Relaxed structures from a DFT study of these cases:
- the reaction MoCl5 → MoCl4* + Cl* at a full inhibitor layer of (dimethylamino)trimethylsilane (bound by SiMe3(NMe2) + H* → SiC3H9* + C2H7N; 3.4 per nm²), less one molecule per cell, on amorphous TiO2 with 4.1 OH per nm²
- the reaction O-[C3H9Si]* + MoCl5 → O-MoCl4* + [C3H9Si]Cl at a full inhibitor layer of (dimethylamino)trimethylsilane (bound by SiMe3(NMe2) + H* → SiC3H9* + C2H7N; 3.4 per nm²), less one molecule per cell, on amorphous TiO2 with 4.1 OH per nm²
- MoCl5 adsorbed on a full inhibitor layer of (dimethylamino)trimethylsilane (bound by SiMe3(NMe2) + H* → SiC3H9* + C2H7N; 3.4 per nm²), less one molecule per cell, on amorphous TiO2 with 4.1 OH per nm²
- the reaction O-H* + MoCl5 → O-MoCl4* + HCl at a full inhibitor layer of (dimethylamino)trimethylsilane (bound by SiMe3(NMe2) + H* → SiC3H9* + C2H7N; 3.4 per nm²), less one molecule per cell, on amorphous TiO2 with 4.1 OH per nm²
- the reaction MoCl5 → MoCl4* + Cl* at a full inhibitor layer of (dimethylamino)trimethylsilane (bound by SiMe3(NMe2) + H* → SiC3H9* + C2H7N; 3.4 per nm²) on amorphous TiO2 with 4.1 OH per nm²
- MoCl5 adsorbed on a full inhibitor layer of (dimethylamino)trimethylsilane (bound by SiMe3(NMe2) + H* → SiC3H9* + C2H7N; 3.4 per nm²) on amorphous TiO2 with 4.1 OH per nm²
- the reaction O-[C3H9Si]* + MoCl5 → O-MoCl4* + [C3H9Si]Cl at a full inhibitor layer of (dimethylamino)trimethylsilane (bound by SiMe3(NMe2) + H* → SiC3H9* + C2H7N; 3.4 per nm²) on amorphous TiO2 with 4.1 OH per nm²

They can include metastable forms and reference structures, such as a clean host or a free molecule. Learned potentials proposed many of the starting structures, and made any amorphous part.

A slab (C15H46O75Si5Ti36), relaxed in r2SCAN+rVV10 with the first 47 atoms held:
177
Lattice="13 0 0 -6.5 11.2583 0 0 0 30" pbc="T T F"
O 7.145 3.862 6
O -3.152 5.491 6.403
O 4.19 3.112 6.476
O 3.922 0.177 6.751
Ti 8.773 4.061 6.781
O -2.293 8.465 6.923
O 9.6 2.466 7.042
Ti 5.65 3.967 7.07
Ti -2.344 6.75 7.475
Ti 3.905 1.723 7.724
O 5.365 5.664 7.66
Ti -2.189 10.043 7.885
O -0.652 6.258 7.987
Ti 9.406 1.253 8.396
O 8.118 4.448 8.43
O 4.618 8.38 8.356
O 4.009 11.092 8.418
O 5.609 2.754 8.466
O 7.615 0.843 8.588
O 2.293 1.978 8.579
O -0.467 9.516 8.633
O -3.709 9.711 8.83
Ti 5.281 6.845 9.042
O 4.681 0.531 9.054
O -3.212 6.684 9.059
O 7.301 7.459 9.077
O 1.489 4.777 9.332
O 6.505 10.214 9.357
Ti 4.756 9.804 9.48
Ti 6.247 1.338 9.596
Ti 8.244 5.801 9.605
Ti 0.101 5.889 9.558
Ti -5.105 9.102 9.731
O 9.809 2.031 9.945
O 3.756 6.204 9.909
Ti 1.299 1.832 10.098
Ti 0.307 9.35 10.187
O 2.165 9.78 10.227
O -0.526 1.768 10.281
O 6.402 5.481 10.282
O 0.693 7.411 10.531
Ti 2.87 4.807 10.566
O -1.097 5.112 10.661
O 4.293 3.589 10.766
O 5.373 8.192 10.752
O -0.17 11.157 10.923
O 1.778 0.325 10.963
O 6.78 2.586 11.07
Ti 10.978 1.405 11.201
O 8.902 5.045 11.153
O 1.815 3.071 11.345
O -1.379 8.975 11.256
O 4.439 10.672 11.292
Ti 5.803 4.253 11.448
O -4.339 8.806 11.425
Ti -2.454 4.945 11.837
Ti 2.686 10.111 11.955
O 8.877 0.71 12.06
O 10.755 3.064 12.098
O 1.923 5.518 12.084
Ti 1.483 7.285 12.309
Ti 5.066 7.484 12.337
Ti -2.777 8.586 12.34
O 4.633 5.585 12.437
O 3.113 8.076 12.363
O 0.935 9.36 12.439
O -2.438 6.759 12.548
Ti 7.569 1.818 12.622
Ti -0.7 10.478 12.653
O -2.671 10.662 12.726
Ti -4.378 11.254 12.701
O 6.8 6.952 12.952
O 11.834 1.165 13.109
Ti 1.791 3.296 13.199
O 6.25 3.911 13.339
O 6.415 0.704 13.501
O -5.678 10.24 13.506
O 2.028 1.55 13.596
O 5.371 8.836 13.583
O 8.512 2.802 13.795
O -2.27 4.723 13.793
Ti -1.536 2.973 13.893
O 0.189 3.628 13.933
O 0.514 6.932 13.923
O -1.253 9.12 13.91
O 3.44 10.436 13.935
Ti 5.373 10.745 13.879
H 0.233 6.01 14.035
Ti 7.277 8.29 14.027
O -3.829 8.138 14.068
O 3.212 3.92 14.161
Ti 4.723 4.846 14.203
Ti -2.98 6.412 14.428
Ti 7.6 3.974 14.917
O 8.474 5.53 14.999
O 4.404 6.422 15.036
Ti -0.49 8.319 15.305
O 1.258 9.007 15.423
H 4.519 1.424 15.529
O 10.86 2.438 15.496
O -1.672 6.819 15.537
Ti 2.738 9.966 15.585
H -3.968 11.114 15.636
O 5.764 11.064 15.573
O 6.756 7.964 15.744
O 5.798 4.176 15.766
H 0.873 2.419 16.162
H 6.073 1.091 16.301
Ti 5.083 7.532 16.32
O 8.152 3.079 16.406
O 3.965 8.935 16.427
H -4.46 9.564 16.351
O 9.015 0.254 16.514
C 5.077 1.508 16.467
C -4.472 10.646 16.482
H 2.743 3.713 16.55
Ti 9.547 1.984 16.682
Si 0.343 0.098 16.825
O -1.059 9.155 16.803
Si 5.141 3.272 17.045
C 0.51 1.929 17.066
H 4.575 0.872 17.2
H -0.429 2.396 17.355
C 3.434 3.944 17.358
H -3.858 10.86 17.362
H 3.455 5.025 17.5
H -2.548 5.425 17.765
H 1.238 2.111 17.86
O 5.094 6.845 17.992
H 1.103 7.429 18.184
O 10.151 2.336 18.339
H 3.038 3.504 18.277
H 8.782 5.138 18.25
H -0.433 6.553 18.328
H 6.131 9.494 18.298
Si -0.791 9.015 18.427
C 6.125 10.584 18.354
H 7.086 2.882 18.532
H 1.164 10.549 18.457
H 5.097 10.912 18.511
C 6.159 3.447 18.593
C 9.81 5.18 18.618
C 0.137 7.41 18.702
H 6.405 4.492 18.791
H -3.147 8.329 18.796
H 6.195 0.135 18.927
H 3.256 8.932 18.919
C 0.237 10.45 19.026
H -0.255 4.06 19.158
H 6.715 10.871 19.23
H -3.122 6.008 19.33
C -2.444 8.998 19.298
H -2.884 9.999 19.31
H 5.586 3.067 19.443
Si 10.322 3.58 19.43
Si 4.775 7.086 19.609
H 0.341 7.233 19.762
H 2.81 5.591 19.851
C 3.737 8.626 19.851
C -0.89 3.668 19.954
H 7.045 7.999 20.02
H 0.502 10.321 20.079
H -0.511 2.68 20.228
H 4.296 4.697 20.197
H 4.328 9.471 20.202
C 3.799 5.66 20.308
H -2.345 8.669 20.336
H 6.978 6.286 20.442
C 6.422 7.225 20.477
H 8.19 3.146 20.627
H 2.95 8.437 20.585
H -0.775 4.324 20.82
C 9.245 3.193 20.904
H 9.519 2.229 21.339
H 3.653 5.84 21.378
H 6.282 7.492 21.528
H 9.356 3.954 21.68

A slab (C15Cl5H46MoO75Si5Ti36, net moment 1 μB), relaxed in r2SCAN+rVV10 with the first 47 atoms held:
183
Lattice="13 0 0 -6.5 11.2583 0 0 0 32.5" pbc="T T F"
O 7.145 3.862 6
O -3.152 5.491 6.403
O 4.19 3.112 6.476
O 3.922 0.177 6.751
Ti 8.773 4.061 6.781
O -2.293 8.465 6.923
O 9.6 2.466 7.042
Ti 5.65 3.967 7.07
Ti -2.344 6.75 7.476
Ti 3.905 1.723 7.724
O 5.365 5.664 7.66
Ti -2.189 10.043 7.885
O -0.652 6.258 7.987
Ti 9.406 1.253 8.396
O 8.118 4.448 8.43
O 4.618 8.38 8.356
O 4.009 11.092 8.418
O 5.609 2.754 8.466
O 7.615 0.843 8.588
O 2.293 1.978 8.579
O -0.467 9.516 8.633
O -3.709 9.711 8.83
Ti 5.281 6.845 9.042
O 4.681 0.531 9.054
O -3.212 6.684 9.059
O 7.301 7.459 9.077
O 1.489 4.777 9.332
O 6.505 10.214 9.358
Ti 4.756 9.804 9.48
Ti 6.247 1.338 9.596
Ti 8.244 5.801 9.605
Ti 0.101 5.889 9.558
Ti -5.105 9.102 9.731
O 9.809 2.031 9.945
O 3.756 6.204 9.909
Ti 1.299 1.832 10.098
Ti 0.307 9.35 10.187
O 2.165 9.78 10.227
O -0.526 1.768 10.281
O 6.402 5.481 10.282
O 0.693 7.411 10.531
Ti 2.87 4.807 10.566
O -1.097 5.112 10.661
O 4.293 3.589 10.766
O 5.373 8.192 10.752
O -0.17 11.157 10.923
O 1.778 0.325 10.963
O 6.778 2.588 11.071
O 8.926 5.049 11.148
Ti 10.977 1.424 11.208
O 1.799 3.09 11.327
O -1.352 8.95 11.329
O 4.452 10.681 11.28
O -4.351 8.796 11.428
Ti 5.799 4.254 11.45
Ti -2.442 4.952 11.857
Ti 2.719 10.117 11.943
O 8.923 0.714 12.05
O 10.741 3.083 12.132
O 1.93 5.514 12.098
Ti 1.511 7.299 12.243
Ti 5.082 7.509 12.347
O 4.633 5.619 12.405
O 3.143 8.093 12.357
Ti -2.817 8.581 12.353
O 0.973 9.331 12.442
Ti 7.57 1.775 12.592
O -2.491 6.752 12.592
Ti 2.163 0.012 12.71
Ti -0.666 10.36 12.743
O -2.66 10.564 12.828
O 6.8 6.975 12.99
O 11.846 1.188 13.1
Ti 1.789 3.346 13.185
O 6.201 3.932 13.34
O 6.472 0.633 13.485
O 2.133 1.598 13.53
O 5.411 8.902 13.547
O -5.644 10.303 13.55
O 0.334 6.969 13.716
O 8.449 2.816 13.766
Ti -1.546 2.98 13.933
O -2.238 4.761 13.856
O 3.464 10.449 13.939
Ti 5.403 10.794 13.893
O 0.194 3.571 13.963
O 3.183 4.011 14.148
H 0.528 6.101 14.121
O -3.83 8.16 14.081
Ti 7.259 8.328 14.058
O -1.096 9.065 14.09
Ti 4.701 4.926 14.185
Ti -3.039 6.419 14.449
Ti 7.548 3.98 14.896
O 8.428 5.57 14.92
H 4.439 1.806 14.955
O 4.431 6.524 14.988
Ti -0.179 8.122 15.373
O 10.817 2.385 15.496
O 1.175 9.296 15.521
H 5.991 1.307 15.618
Ti 2.811 10.049 15.608
O 5.726 11.145 15.594
H 2.35 0.778 15.693
O 5.768 4.278 15.747
O -1.855 6.977 15.769
O 6.722 8.026 15.763
C 4.987 1.631 15.886
H -4.264 10.276 15.862
Cl 1.161 6.306 16.238
C -4.476 11.228 16.345
H 4.501 0.802 16.392
O 8.109 3.103 16.383
H 2.596 3.574 16.436
Ti 5.074 7.53 16.381
O 9.053 0.329 16.478
H 0.349 2.738 16.529
O 3.964 8.95 16.462
Ti 9.527 2.046 16.764
Si 0.269 0.26 16.862
Si 5.026 3.211 16.856
H 6.747 0.131 17.2
C 3.307 3.795 17.228
H 2.633 0.007 17.254
Cl -2.135 4.687 17.264
C 0.169 2.046 17.353
H 3.26 4.865 17.427
O -0.743 8.457 17.372
Cl -3.739 8.297 17.532
H -0.77 2.317 17.829
Mo -1.939 6.892 17.801
O 5.14 6.77 18.017
H 0.959 2.212 18.092
H 2.967 3.289 18.135
H 2.025 8.097 18.211
H 6.491 9.412 18.152
C -0.141 11.163 18.188
H 5.35 0.304 18.287
C 6.26 10.469 18.297
H 6.868 2.582 18.413
C 6.012 3.247 18.423
O 9.924 2.035 18.513
H 5.188 10.567 18.474
H 6.389 4.261 18.563
Si -0.052 9.377 18.648
H 2.369 9.761 18.706
H 6.993 0.423 18.917
C 1.724 8.898 18.887
Cl -0.185 6.297 19.197
H -6.22 10.795 19.202
H 5.383 2.998 19.282
H 2.5 6.017 19.368
Cl -3.164 6.432 19.745
Si 4.883 6.712 19.673
H 4.151 9.098 19.75
H 3.491 4.674 19.937
H 1.895 8.552 19.908
C 3.327 5.748 20.027
H -2.156 9.41 19.979
H -1.199 3.939 20.109
H 7.267 6.208 20.111
Si 10.058 2.174 20.167
H 8.496 4.084 20.202
C -1.094 9.272 20.196
H -0.472 2.338 20.289
C 4.748 8.433 20.365
H 5.737 8.877 20.49
C -1.314 2.966 20.588
C 6.316 5.942 20.575
H 2.594 11.18 20.636
H 6.266 4.859 20.657
H 4.359 11.133 20.68
H 7.694 2.611 20.753
C 8.627 3.178 20.792
H -0.98 8.365 20.784
H -0.784 10.123 20.812
C 9.987 0.478 20.932
H 3.012 5.948 21.056
H 4.281 8.383 21.353
H 6.329 6.352 21.59
H -1.25 3.117 21.669
H 8.793 3.479 21.83
H 9.963 0.579 22.022

A slab (C15Cl5H46MoO75Si5Ti36, net moment 1 μB), relaxed in r2SCAN+rVV10 with the first 47 atoms held:
183
Lattice="13 0 0 -6.5 11.2583 0 0 0 32.5" pbc="T T F"
O 7.145 3.862 6
O -3.152 5.491 6.403
O 4.19 3.112 6.476
O 3.922 0.177 6.751
Ti 8.773 4.061 6.781
O -2.293 8.465 6.923
O 9.6 2.466 7.042
Ti 5.65 3.967 7.07
Ti -2.344 6.75 7.476
Ti 3.905 1.723 7.724
O 5.365 5.664 7.66
Ti -2.189 10.043 7.885
O -0.652 6.258 7.987
Ti 9.406 1.253 8.396
O 8.118 4.448 8.43
O 4.618 8.38 8.356
O 4.009 11.092 8.418
O 5.609 2.754 8.466
O 7.615 0.843 8.588
O 2.293 1.978 8.579
O -0.467 9.516 8.633
O -3.709 9.711 8.83
Ti 5.281 6.845 9.042
O 4.681 0.531 9.054
O -3.212 6.684 9.059
O 7.301 7.459 9.077
O 1.489 4.777 9.332
O 6.505 10.214 9.358
Ti 4.756 9.804 9.48
Ti 6.247 1.338 9.596
Ti 8.244 5.801 9.605
Ti 0.101 5.889 9.558
Ti -5.105 9.102 9.731
O 9.809 2.031 9.945
O 3.756 6.204 9.909
Ti 1.299 1.832 10.098
Ti 0.307 9.35 10.187
O 2.165 9.78 10.227
O -0.526 1.768 10.281
O 6.402 5.481 10.282
O 0.693 7.411 10.531
Ti 2.87 4.807 10.566
O -1.097 5.112 10.661
O 4.293 3.589 10.766
O 5.373 8.192 10.752
O -0.17 11.157 10.923
O 1.778 0.325 10.963
O 6.778 2.587 11.057
O 8.91 5.041 11.144
Ti 10.974 1.435 11.212
O 1.805 3.093 11.318
O -1.345 8.957 11.344
O 4.463 10.685 11.286
Ti 5.799 4.252 11.442
O -4.359 8.809 11.434
Ti -2.449 4.953 11.838
Ti 2.733 10.106 11.936
O 8.916 0.694 12.031
O 10.755 3.093 12.126
O 1.93 5.505 12.111
Ti 1.502 7.297 12.266
Ti 5.086 7.493 12.346
O 4.647 5.594 12.417
O 3.138 8.072 12.351
Ti -2.822 8.588 12.35
O 0.977 9.32 12.453
Ti 7.553 1.742 12.564
O -2.501 6.764 12.558
Ti 2.173 0.019 12.706
Ti -0.658 10.335 12.778
O -2.656 10.56 12.846
O 6.815 6.988 12.955
O 11.819 1.211 13.136
Ti 1.808 3.367 13.175
O 6.194 3.888 13.331
O 6.452 0.632 13.497
O 2.132 1.61 13.508
O 5.409 8.898 13.542
O -5.645 10.311 13.538
O 8.473 2.794 13.697
O -2.194 4.795 13.81
O 0.398 6.986 13.815
Ti -1.51 3.024 13.937
O 3.471 10.444 13.915
Ti 5.416 10.801 13.888
O 0.225 3.61 13.964
Ti 7.268 8.337 14.031
O -3.815 8.163 14.09
O -1.096 9.055 14.135
O 3.178 4.001 14.191
Ti 4.713 4.882 14.205
H 0.595 6.117 14.207
Ti -3.039 6.413 14.413
Ti 7.55 3.933 14.823
O 8.419 5.526 14.774
O 4.469 6.512 14.939
H 4.574 1.417 15.286
Ti -0.129 8.197 15.461
O 1.105 9.495 15.501
O 10.904 2.718 15.597
Ti 2.806 10.148 15.591
O 5.757 11.194 15.574
H 2.338 0.996 15.722
O 5.77 4.186 15.744
O 6.724 8.046 15.731
O -1.846 6.856 15.78
H -4.176 10.482 15.753
H 6.205 1.172 15.899
C 5.192 1.454 16.187
C 2.06 0.122 16.31
O 8.067 3.005 16.292
Ti 5.045 7.586 16.3
O 9.366 0.484 16.387
Cl 1.481 6.657 16.355
O 3.926 9.007 16.416
H 2.72 3.447 16.52
H 0.353 2.776 16.601
Ti 9.606 2.215 16.79
Si 0.296 0.298 16.851
H 4.815 0.69 16.869
Si 5.155 3.148 16.951
H 2.672 0.125 17.216
C 3.417 3.688 17.321
C 0.158 2.064 17.404
O -0.792 8.426 17.433
H 0.652 11.174 17.374
H 3.353 4.762 17.506
Cl -3.792 8.519 17.488
Cl 9.161 5.315 17.707
Mo -2.18 6.912 17.751
H -0.789 2.323 17.871
O 5.107 6.819 17.916
H 6.467 9.394 18.046
H 1.951 10.206 18.111
H 0.936 2.206 18.161
H 3.076 3.183 18.23
Cl -0.599 5.362 18.217
C 6.307 10.452 18.258
C 0.955 10.626 18.261
H 7.053 2.613 18.472
C 6.157 3.228 18.518
H 5.251 10.607 18.489
O 9.926 2.293 18.562
H 6.466 4.251 18.738
Si -0.263 9.343 18.786
H -2.001 11.093 18.833
H 7.549 0.09 19.075
H -6.108 10.698 19.149
H 3.562 8.92 19.309
H 5.543 2.873 19.351
H 1.415 7.68 19.398
C -1.68 10.309 19.524
Si 4.994 6.907 19.581
H 2.88 5.63 19.778
H -2.548 9.727 19.82
H 7.335 7.607 19.877
H 4.26 4.548 19.987
H 7.222 5.864 20.043
C 0.648 8.223 19.957
Cl -2.516 7.127 20.072
C 4.221 8.531 20.088
Si 10.091 2.314 20.217
H -0.649 3.356 20.231
C 3.883 5.546 20.203
H -0.533 1.593 20.315
C 6.714 6.8 20.275
H 4.978 9.286 20.301
H -1.285 10.809 20.415
H 3.258 11.099 20.38
H 0.033 7.505 20.492
H 9.484 4.698 20.573
C -1.104 2.46 20.656
H 8.065 3.648 20.662
H 1.163 8.856 20.687
C 9.432 0.721 20.936
C 9.122 3.731 20.925
H 8.341 0.715 20.979
H 3.621 8.392 20.99
H 3.789 5.643 21.289
H 6.693 6.906 21.364
H -1.003 2.517 21.743
H 9.796 0.615 21.962
H 9.196 3.721 22.017

A slab (C15H46O75Si5Ti36), relaxed in r2SCAN+rVV10 with the first 47 atoms held:
177
Lattice="13 0 0 -6.5 11.2583 0 0 0 30" pbc="T T F"
O 7.145 3.862 6
O -3.152 5.491 6.403
O 4.19 3.112 6.476
O 3.922 0.177 6.751
Ti 8.773 4.061 6.781
O -2.293 8.465 6.923
O 9.6 2.466 7.042
Ti 5.65 3.967 7.07
Ti -2.344 6.75 7.475
Ti 3.905 1.723 7.724
O 5.365 5.664 7.66
Ti -2.189 10.043 7.885
O -0.652 6.258 7.987
Ti 9.406 1.253 8.396
O 8.118 4.448 8.43
O 4.618 8.38 8.356
O 4.009 11.092 8.418
O 5.609 2.754 8.466
O 7.615 0.843 8.588
O 2.293 1.978 8.579
O -0.467 9.516 8.633
O -3.709 9.711 8.83
Ti 5.281 6.845 9.042
O 4.681 0.531 9.054
O -3.212 6.684 9.059
O 7.301 7.459 9.077
O 1.489 4.777 9.332
O 6.505 10.214 9.357
Ti 4.756 9.804 9.48
Ti 6.247 1.338 9.596
Ti 8.244 5.801 9.605
Ti 0.101 5.889 9.558
Ti -5.105 9.102 9.731
O 9.809 2.031 9.945
O 3.756 6.204 9.909
Ti 1.299 1.832 10.098
Ti 0.307 9.35 10.187
O 2.165 9.78 10.227
O -0.526 1.768 10.281
O 6.402 5.481 10.282
O 0.693 7.411 10.531
Ti 2.87 4.807 10.566
O -1.097 5.112 10.661
O 4.293 3.589 10.766
O 5.373 8.192 10.752
O -0.17 11.157 10.923
O 1.778 0.325 10.963
O 6.779 2.585 11.072
Ti 10.978 1.405 11.2
O 8.902 5.042 11.152
O 1.814 3.073 11.344
O -1.378 8.97 11.255
O 4.438 10.674 11.29
Ti 5.803 4.253 11.449
O -4.341 8.807 11.425
Ti -2.455 4.944 11.836
Ti 2.686 10.111 11.955
O 8.874 0.71 12.06
O 10.752 3.063 12.099
O 1.926 5.517 12.085
Ti 1.485 7.285 12.307
Ti 5.068 7.485 12.338
Ti -2.776 8.586 12.339
O 4.635 5.586 12.438
O 3.114 8.077 12.365
O 0.934 9.36 12.437
O -2.439 6.758 12.547
Ti 7.569 1.819 12.626
Ti 2.123 -0.001 12.702
Ti -0.701 10.48 12.652
O -2.671 10.663 12.726
O 6.802 6.955 12.953
O 11.839 1.167 13.108
Ti 1.792 3.301 13.198
O 6.251 3.91 13.342
O 6.413 0.704 13.501
O -5.676 10.243 13.51
O 2.029 1.555 13.595
O 5.373 8.838 13.583
O 8.507 2.796 13.807
O -2.271 4.722 13.794
Ti -1.534 2.973 13.892
O 0.189 3.634 13.931
O 0.511 6.928 13.916
O -1.254 9.118 13.905
O 3.442 10.436 13.933
Ti 5.374 10.747 13.88
H 0.231 6.005 14.027
Ti 7.279 8.292 14.03
O -3.828 8.139 14.069
O 3.212 3.924 14.162
Ti 4.727 4.846 14.205
Ti -2.982 6.411 14.426
Ti 7.602 3.972 14.929
O 8.471 5.532 14.999
O 4.412 6.422 15.038
Ti -0.489 8.314 15.297
O 1.262 8.996 15.41
H 4.489 1.432 15.515
O 10.859 2.431 15.491
O -1.67 6.818 15.53
Ti 2.735 9.964 15.579
H -3.979 11.097 15.638
O 5.757 11.067 15.576
O 6.757 7.971 15.749
O 5.8 4.17 15.771
H 0.88 2.416 16.137
H 6.048 1.084 16.271
Ti 5.082 7.538 16.321
C 5.055 1.505 16.448
O 8.165 3.09 16.422
O 3.963 8.94 16.429
H -4.474 9.561 16.38
O 8.988 0.254 16.497
C -4.482 10.645 16.493
H 2.741 3.739 16.552
Ti 9.549 1.972 16.677
Si 0.336 0.108 16.828
O -1.053 9.151 16.796
C 0.517 1.939 17.049
Si 5.134 3.262 17.044
H 4.558 0.864 17.18
H -0.417 2.418 17.337
C 3.435 3.95 17.363
H -3.865 10.875 17.367
H 3.47 5.029 17.519
H 1.251 2.123 17.837
H -2.571 5.365 17.986
O 5.088 6.854 17.994
H 1.156 7.479 18.17
O 10.171 2.266 18.338
H 3.031 3.505 18.276
H -0.342 6.54 18.281
H 6.082 9.52 18.297
Si -0.807 8.98 18.42
C 6.114 10.609 18.361
H 7.069 2.829 18.536
H 8.766 5.037 18.468
H 1.061 10.614 18.496
H 5.099 10.97 18.541
C 6.15 3.408 18.598
C 0.187 7.412 18.676
H -3.113 8.144 18.715
H 6.408 4.447 18.808
C 9.797 5.065 18.828
H 3.29 8.962 18.949
H 6.049 0.107 18.997
C 0.142 10.45 19.064
C -2.476 8.853 19.249
H -6.272 10.87 19.228
H -0.245 3.892 19.268
H -2.987 9.819 19.257
H 5.565 3.028 19.44
Si 10.327 3.419 19.523
H -3.131 5.847 19.588
Si 4.787 7.09 19.614
H 0.385 7.227 19.735
H 2.816 5.602 19.865
C 3.762 8.636 19.878
H 7.057 8.003 20.027
C -0.886 3.485 20.054
H 0.417 10.304 20.113
H 4.3 4.699 20.189
H 4.361 9.469 20.248
H -0.514 2.489 20.307
C 3.81 5.663 20.314
H -2.39 8.518 20.286
H 7.005 6.275 20.378
C 6.445 7.21 20.462
H 2.969 8.441 20.604
H 8.203 2.857 20.671
H -0.772 4.118 20.938
C 9.255 2.906 20.958
H 9.548 1.919 21.326
H 3.675 5.836 21.386
H 6.322 7.431 21.526
H 9.344 3.613 21.787

A slab (C15H46O75Si5Ti36), relaxed in r2SCAN+rVV10 with the first 47 atoms held:
177
Lattice="13 0 0 -6.5 11.2583 0 0 0 30" pbc="T T F"
O 7.145 3.862 6
O -3.152 5.491 6.403
O 4.19 3.112 6.476
O 3.922 0.177 6.751
Ti 8.773 4.061 6.781
O -2.293 8.465 6.923
O 9.6 2.466 7.042
Ti 5.65 3.967 7.07
Ti -2.344 6.75 7.475
Ti 3.905 1.723 7.724
O 5.365 5.664 7.66
Ti -2.189 10.043 7.885
O -0.652 6.258 7.987
Ti 9.406 1.253 8.396
O 8.118 4.448 8.43
O 4.618 8.38 8.356
O 4.009 11.092 8.418
O 5.609 2.754 8.466
O 7.615 0.843 8.588
O 2.293 1.978 8.579
O -0.467 9.516 8.633
O -3.709 9.711 8.83
Ti 5.281 6.845 9.042
O 4.681 0.531 9.054
O -3.212 6.684 9.059
O 7.301 7.459 9.077
O 1.489 4.777 9.332
O 6.505 10.214 9.357
Ti 4.756 9.804 9.48
Ti 6.247 1.338 9.596
Ti 8.244 5.801 9.605
Ti 0.101 5.889 9.558
Ti -5.105 9.102 9.731
O 9.809 2.031 9.945
O 3.756 6.204 9.909
Ti 1.299 1.832 10.098
Ti 0.307 9.35 10.187
O 2.165 9.78 10.227
O -0.526 1.768 10.281
O 6.402 5.481 10.282
O 0.693 7.411 10.531
Ti 2.87 4.807 10.566
O -1.097 5.112 10.661
O 4.293 3.589 10.766
O 5.373 8.192 10.752
O -0.17 11.157 10.923
O 1.778 0.325 10.963
O 6.779 2.583 11.076
Ti 10.978 1.405 11.201
O 8.902 5.039 11.151
O -1.382 8.968 11.243
O 1.814 3.072 11.345
O 4.434 10.675 11.292
O -4.34 8.811 11.425
Ti 5.805 4.252 11.45
Ti -2.455 4.941 11.835
Ti 2.681 10.116 11.956
O 8.868 0.715 12.065
O 10.75 3.059 12.102
O 1.925 5.519 12.084
Ti 1.485 7.285 12.307
Ti 5.063 7.486 12.337
Ti -2.771 8.583 12.334
O 4.634 5.586 12.437
O 3.112 8.081 12.364
O 0.93 9.363 12.435
O -2.439 6.754 12.544
Ti 7.566 1.827 12.639
Ti -0.703 10.485 12.644
O -2.669 10.667 12.719
Ti -4.379 11.25 12.699
O 6.797 6.955 12.951
O 11.839 1.163 13.112
Ti 1.795 3.292 13.198
O 6.257 3.91 13.343
O 6.41 0.704 13.501
O -5.679 10.235 13.504
O 2.026 1.546 13.596
O 5.366 8.837 13.584
O 8.503 2.784 13.84
O -2.273 4.718 13.793
Ti -1.529 2.97 13.894
O 0.191 3.631 13.932
O 0.518 6.935 13.921
O -1.266 9.105 13.88
O 3.436 10.443 13.942
Ti 5.37 10.741 13.884
H 0.241 6.012 14.039
Ti 7.276 8.288 14.03
O -3.832 8.132 14.069
O 3.221 3.915 14.152
Ti 4.731 4.846 14.201
Ti -2.982 6.408 14.423
Ti 7.605 3.973 14.957
O 8.471 5.536 15.001
O 4.404 6.416 15.043
Ti -0.505 8.323 15.286
H 4.408 1.499 15.432
O 1.229 9.033 15.414
O 10.871 2.429 15.498
O -1.662 6.808 15.525
Ti 2.716 9.982 15.588
H -3.915 10.977 15.638
O 5.781 11.044 15.577
O 6.743 7.967 15.745
O 5.799 4.173 15.776
H 1.094 2.303 16.112
H 5.954 1.099 16.19
Ti 5.067 7.545 16.321
C 4.966 1.53 16.373
O 3.942 8.945 16.425
H -4.461 9.46 16.379
O 8.986 0.272 16.511
O 8.19 3.124 16.459
H 2.711 3.873 16.523
C -4.446 10.543 16.486
Ti 9.566 1.984 16.692
Si 0.389 0.052 16.81
O -1.14 9.156 16.76
C 0.625 1.878 17
Si 5.083 3.264 17.023
H 4.457 0.873 17.079
H -0.311 2.404 17.175
C 3.409 4.013 17.346
H -3.837 10.763 17.37
H 3.497 5.08 17.55
H 1.291 2.062 17.847
H -1.376 4.938 17.953
O 5.089 6.883 18.001
H 2.978 3.548 18.237
H 0.431 6.936 18.183
H -2.769 7.007 18.207
O 10.242 2.252 18.335
H 6.105 9.497 18.303
Si -1.142 8.859 18.383
C 6.169 10.585 18.359
H 6.99 2.756 18.536
H 1.291 8.448 18.506
C 6.08 3.349 18.59
H -3.582 8.514 18.623
H 5.169 10.976 18.558
H -0.054 4.077 18.744
H 6.359 4.378 18.824
C -2.691 7.911 18.815
C 0.4 7.867 18.758
C -1.044 4.506 18.903
H -0.253 11.1 18.95
H 3.527 9.147 19.014
H -6.195 10.831 19.215
H -2.004 11.052 19.183
C -1.081 10.481 19.305
H 5.471 2.967 19.416
H 8.79 4.775 19.386
Si 10.725 3.264 19.555
H -0.942 5.329 19.615
Si 4.812 7.102 19.629
H 2.758 5.724 19.838
H 0.469 7.597 19.815
H -2.706 7.614 19.867
C 3.9 8.709 19.942
H 7.129 7.869 20.053
C 9.232 4.18 20.188
H 4.19 4.733 20.151
C 3.75 5.72 20.295
H 6.98 6.142 20.381
H 4.541 9.452 20.417
H -0.939 10.309 20.375
H -0.631 1.677 20.493
C 6.473 7.105 20.476
H 8.462 3.504 20.566
H 3.043 8.533 20.596
C 11.493 2.203 20.88
H 9.51 4.864 20.994
H 10.787 1.454 21.244
H 3.619 5.876 21.37
H 6.358 7.317 21.542
H -1.185 2.807 21.732
